Relaxed structures: R-3m NaHoS2(10-14) on Fd-3m Si(110)

4 cells of NaHoS2(10-14) on 6 of Si(110), with [04-4-1] along [001]; the film is strained by +3.0% and −3.1% in the plane and +0.4% along its normal. The learned potential PET-MAD placed the film on the substrate, for up to three pairs of terminations. DFT then relaxed up to 6 Å on each side of the interface, with the rest of the substrate held and the rest of the film rigid, and the same atoms of each slab alone.

The interface (12 H, 28 Ho, 28 Na, 56 S and 144 Si atoms), relaxed in r2SCAN+rVV10:
268
Lattice="0 10.862 0 -11.5209 0 0 0 0 56" pbc="T T F"
H -11.513 2.223 6.896
H -7.673 2.223 6.896
H -3.832 2.223 6.896
H -9.589 4.58 6.895
H -5.749 4.58 6.895
H -1.909 4.58 6.895
H -11.513 7.654 6.896
H -7.673 7.654 6.896
H -3.832 7.654 6.896
H -9.589 10.011 6.895
H -5.749 10.011 6.895
H -1.909 10.011 6.895
Si -9.593 0.02 8.111
Si -5.753 0.02 8.111
Si -1.913 0.02 8.111
Si -11.513 1.355 8.112
Si -7.672 1.355 8.112
Si -3.832 1.355 8.112
Si -9.593 5.451 8.111
Si -5.753 5.451 8.111
Si -1.913 5.451 8.111
Si -11.513 6.786 8.112
Si -7.672 6.786 8.112
Si -3.832 6.786 8.112
Si -11.515 2.723 10.012
Si -7.675 2.723 10.012
Si -3.834 2.723 10.012
Si -9.594 4.077 10.01
Si -5.754 4.077 10.01
Si -1.914 4.077 10.01
Si -11.515 8.154 10.012
Si -7.675 8.154 10.012
Si -3.834 8.154 10.012
Si -9.594 9.508 10.01
Si -5.754 9.508 10.01
Si -1.914 9.508 10.01
Si -9.599 0.004 11.925
Si -5.758 0.004 11.925
Si -1.918 0.004 11.925
Si -11.517 1.359 11.924
Si -7.677 1.359 11.924
Si -3.836 1.359 11.924
Si -9.599 5.435 11.925
Si -5.758 5.435 11.925
Si -1.918 5.435 11.925
Si -11.517 6.79 11.924
Si -7.677 6.79 11.924
Si -3.836 6.79 11.924
Si -7.681 2.716 13.839
Si -3.84 2.716 13.839
Si 0 2.716 13.839
Si -9.601 4.073 13.839
Si -5.76 4.073 13.839
Si -1.92 4.073 13.839
Si -7.681 8.146 13.839
Si -3.84 8.146 13.839
Si 0 8.146 13.839
Si -9.601 9.504 13.839
Si -5.76 9.504 13.839
Si -1.92 9.504 13.839
Si -9.601 0 15.759
Si -5.76 0 15.759
Si -1.92 0 15.759
Si -7.681 1.358 15.759
Si -3.84 1.358 15.759
Si 0 1.358 15.759
Si -9.601 5.431 15.759
Si -5.76 5.431 15.759
Si -1.92 5.431 15.759
Si -7.681 6.789 15.759
Si -3.84 6.789 15.759
Si 0 6.789 15.759
Si -7.681 2.716 17.679
Si -3.84 2.716 17.679
Si 0 2.716 17.679
Si -9.601 4.073 17.679
Si -5.76 4.073 17.679
Si -1.92 4.073 17.679
Si -7.681 8.146 17.679
Si -3.84 8.146 17.679
Si 0 8.146 17.679
Si -9.601 9.504 17.679
Si -5.76 9.504 17.679
Si -1.92 9.504 17.679
Si -9.601 0 19.599
Si -5.76 0 19.599
Si -1.92 0 19.599
Si -7.681 1.358 19.599
Si -3.84 1.358 19.599
Si 0 1.358 19.599
Si -9.601 5.431 19.599
Si -5.76 5.431 19.599
Si -1.92 5.431 19.599
Si -7.681 6.789 19.599
Si -3.84 6.789 19.599
Si 0 6.789 19.599
Si -7.681 2.716 21.519
Si -3.84 2.716 21.519
Si 0 2.716 21.519
Si -9.601 4.073 21.519
Si -5.76 4.073 21.519
Si -1.92 4.073 21.519
Si -7.681 8.146 21.519
Si -3.84 8.146 21.519
Si 0 8.146 21.519
Si -9.601 9.504 21.519
Si -5.76 9.504 21.519
Si -1.92 9.504 21.519
Si -9.601 0 23.439
Si -5.76 0 23.439
Si -1.92 0 23.439
Si -7.681 1.358 23.439
Si -3.84 1.358 23.439
Si 0 1.358 23.439
Si -9.601 5.431 23.439
Si -5.76 5.431 23.439
Si -1.92 5.431 23.439
Si -7.681 6.789 23.439
Si -3.84 6.789 23.439
Si 0 6.789 23.439
Si -7.71 2.716 25.344
Si -3.85 2.727 25.344
Si -5.785 4.057 25.34
Si -1.917 4.052 25.341
Si -3.825 8.15 25.344
Si -0.004 2.689 25.407
Si -9.632 4.087 25.399
Si -0.011 8.145 25.395
Si -7.684 8.161 25.354
Si -9.612 9.498 25.353
Si -5.746 9.501 25.356
Si -1.915 9.531 25.408
Si -7.676 1.333 27.223
Si -5.745 5.393 27.248
Si -1.939 5.401 27.239
Si -3.853 6.751 27.21
Si -3.852 1.364 27.29
Si -9.649 5.475 27.342
Si -7.686 6.724 27.256
Si -9.563 10.816 27.282
Si -5.765 10.855 27.265
Si -1.934 0.043 27.374
Si -11.472 1.315 27.374
Si -0.072 6.807 27.362
Si -7.783 8.498 28.716
Si -3.862 3.126 28.798
Si -7.548 2.582 29.15
Si -11.436 2.785 29.234
Si -9.39 4.013 29.173
Si -1.823 4.187 29.248
Si -4.028 7.946 29.169
Si -0.156 8.275 29.229
Si -2.242 9.441 29.208
Si -5.783 9.543 29.214
Si -5.828 4.208 29.276
Si -9.721 9.604 29.291
S -9.075 4.879 31.226
S -0.211 7.481 31.344
S -2.718 10.273 31.297
S -11.363 2.102 31.452
Ho -0.277 4.816 31.655
Ho -3.03 7.546 31.847
Na -8.547 7.63 31.849
Ho -8.392 2.17 31.857
Na -2.959 2.183 31.869
Na -11.327 10.249 31.883
Ho -5.703 10.417 31.995
Na -5.692 4.933 32.059
S -5.762 2.149 32.163
S -2.914 4.938 32.225
S -5.693 7.7 32.215
S -8.373 10.413 32.184
S -11.516 4.898 34.429
S -8.713 2.275 34.627
S -2.84 7.685 34.628
Ho -2.743 4.99 34.813
Na -11.391 7.663 34.8
Ho -5.61 7.699 34.825
Ho -8.455 10.426 34.814
S -5.7 10.364 34.78
Na -5.622 2.249 34.864
Ho -11.394 2.253 34.858
S -2.579 2.267 34.886
Na -8.533 4.983 34.86
S -5.52 5.002 34.946
S -8.42 7.718 34.892
S -11.26 10.446 34.851
Na -2.737 10.389 34.861
S -11.423 2.241 37.537
S -2.782 4.956 37.537
S -5.663 7.672 37.537
S -8.543 10.387 37.537
Na -8.435 2.278 37.62
Ho -2.674 2.277 37.621
Na -11.316 4.993 37.62
Ho -5.554 4.992 37.621
Ho -8.434 7.708 37.621
Na -2.675 7.709 37.62
Ho -11.314 10.423 37.621
Na -5.555 10.424 37.62
S -5.449 2.315 37.703
S -8.33 5.031 37.703
S -11.21 7.746 37.703
S -2.569 10.462 37.703
S -2.745 2.276 40.346
S -5.625 4.992 40.346
S -8.505 7.707 40.346
S -11.385 10.423 40.346
Na -11.278 2.313 40.429
Ho -5.516 2.313 40.43
Ho -8.396 5.028 40.43
Na -2.637 5.029 40.429
Ho -11.276 7.744 40.43
Na -5.518 7.745 40.429
Na -8.398 10.46 40.429
Ho -2.636 10.459 40.43
S -8.292 2.351 40.513
S -11.172 5.066 40.513
S -2.531 7.782 40.513
S -5.412 10.497 40.513
Ho -8.358 2.348 43.239
S -5.587 2.312 43.156
Na -2.599 2.349 43.239
S -8.467 5.028 43.156
Ho -11.239 5.064 43.239
Na -5.48 5.065 43.239
S -11.347 7.743 43.156
Na -8.36 7.78 43.239
Ho -2.598 7.779 43.239
Na -11.24 10.496 43.239
Ho -5.478 10.495 43.239
S -2.707 10.459 43.156
S -11.134 2.387 43.322
S -2.494 5.102 43.322
S -5.374 7.818 43.322
S -8.254 10.533 43.322
S -8.414 2.334 45.987
S -11.294 5.05 45.987
S -2.653 7.765 45.987
S -5.533 10.481 45.987
Na -5.429 2.342 46.094
Ho -11.162 2.37 46.084
S -2.425 2.372 46.091
Na -8.309 5.058 46.094
S -5.306 5.087 46.091
Ho -2.521 5.085 46.084
Na -11.189 7.773 46.094
S -8.186 7.803 46.091
Ho -5.401 7.801 46.084
S -11.066 10.518 46.091
Ho -8.282 10.516 46.084
Na -2.549 10.489 46.094
Ho -2.554 2.278 48.734
Ho -5.434 4.994 48.734
Ho -8.314 7.709 48.734
Ho -11.194 10.425 48.734
S -11.293 2.288 48.817
S -2.652 5.004 48.817
S -5.532 7.719 48.817
S -8.413 10.435 48.817
Na -8.219 2.363 48.897
Na -11.099 5.079 48.897
Na -2.458 7.794 48.897
Na -5.338 10.509 48.897
S -5.219 2.381 49.032
S -8.1 5.096 49.032
S -10.98 7.812 49.032
S -2.339 10.527 49.032

The strained slab of R-3m NaHoS2(10-14) alone (28 Ho, 28 Na and 56 S atoms), relaxed in r2SCAN+rVV10:
112
Lattice="0 10.862 0 -11.5209 0 0 0 0 30.24" pbc="T T F"
S -5.891 2.181 6.552
S -8.771 4.897 6.552
S -0.13 7.612 6.553
S -3.01 10.328 6.553
Na -2.899 2.218 6.661
Na -5.78 4.934 6.662
Na -8.661 7.649 6.66
Na -0.019 10.365 6.663
S -11.319 2.294 6.764
S -2.678 5.01 6.764
S -5.558 7.725 6.764
S -8.438 10.44 6.764
Ho -8.547 2.289 6.857
Ho -11.427 5.005 6.857
Ho -2.786 7.721 6.857
Ho -5.667 10.436 6.857
Ho -11.449 2.212 9.483
S -8.674 2.204 9.47
Na -5.66 2.244 9.463
Ho -2.808 4.928 9.483
S -0.033 4.919 9.47
Na -8.539 4.959 9.463
Ho -5.688 7.643 9.483
S -2.914 7.635 9.47
Na -11.419 7.675 9.465
Ho -8.568 10.359 9.484
S -5.794 10.351 9.47
Na -2.781 10.39 9.464
S -2.664 2.259 9.581
S -5.545 4.975 9.581
S -8.425 7.69 9.581
S -11.305 10.406 9.581
S -11.477 2.202 12.227
S -2.836 4.918 12.227
S -5.716 7.633 12.227
S -8.597 10.349 12.227
Na -8.489 2.239 12.31
Ho -2.728 2.238 12.311
Na -11.37 4.955 12.31
Ho -5.608 4.954 12.311
Ho -8.488 7.669 12.311
Na -2.729 7.67 12.31
Ho -11.368 10.385 12.311
Na -5.609 10.386 12.31
S -5.503 2.277 12.394
S -8.384 4.992 12.394
S -11.264 7.708 12.394
S -2.623 10.423 12.394
S -2.799 2.238 15.037
S -5.679 4.953 15.037
S -8.559 7.669 15.037
S -11.439 10.384 15.037
Na -11.332 2.275 15.12
Ho -5.57 2.274 15.12
Ho -8.45 4.989 15.12
Na -2.691 4.99 15.12
Ho -11.33 7.705 15.12
Na -5.571 7.706 15.12
Na -8.452 10.421 15.12
Ho -2.69 10.42 15.12
S -8.346 2.312 15.203
S -11.226 5.028 15.203
S -2.585 7.743 15.203
S -5.466 10.459 15.203
S -5.641 2.273 17.846
S -8.521 4.989 17.846
S -11.401 7.704 17.846
S -2.761 10.42 17.846
Ho -8.412 2.31 17.929
Na -2.653 2.311 17.929
Ho -11.293 5.025 17.929
Na -5.534 5.026 17.929
Na -8.414 7.742 17.929
Ho -2.652 7.741 17.929
Na -11.294 10.457 17.929
Ho -5.532 10.456 17.929
S -11.188 2.348 18.012
S -2.547 5.064 18.012
S -5.428 7.779 18.012
S -8.308 10.494 18.012
S -8.467 2.295 20.677
S -11.348 5.011 20.677
S -2.707 7.726 20.677
S -5.587 10.442 20.677
Ho -11.216 2.331 20.774
Na -5.483 2.303 20.784
S -2.479 2.333 20.782
Na -8.363 5.019 20.784
S -5.359 5.048 20.782
Ho -2.575 5.046 20.774
Na -11.243 7.734 20.784
S -8.24 7.764 20.782
Ho -5.455 7.762 20.774
Na -2.603 10.45 20.784
S -11.12 10.479 20.782
Ho -8.336 10.477 20.774
Ho -2.608 2.24 23.425
Ho -5.488 4.955 23.425
Ho -8.368 7.67 23.425
Ho -11.248 10.386 23.425
S -11.347 2.249 23.507
S -2.706 4.965 23.507
S -5.586 7.68 23.507
S -8.467 10.396 23.507
Na -8.273 2.324 23.587
Na -11.153 5.04 23.587
Na -2.512 7.755 23.587
Na -5.392 10.471 23.587
S -5.273 2.342 23.722
S -8.153 5.058 23.722
S -11.034 7.773 23.722
S -2.393 10.489 23.722
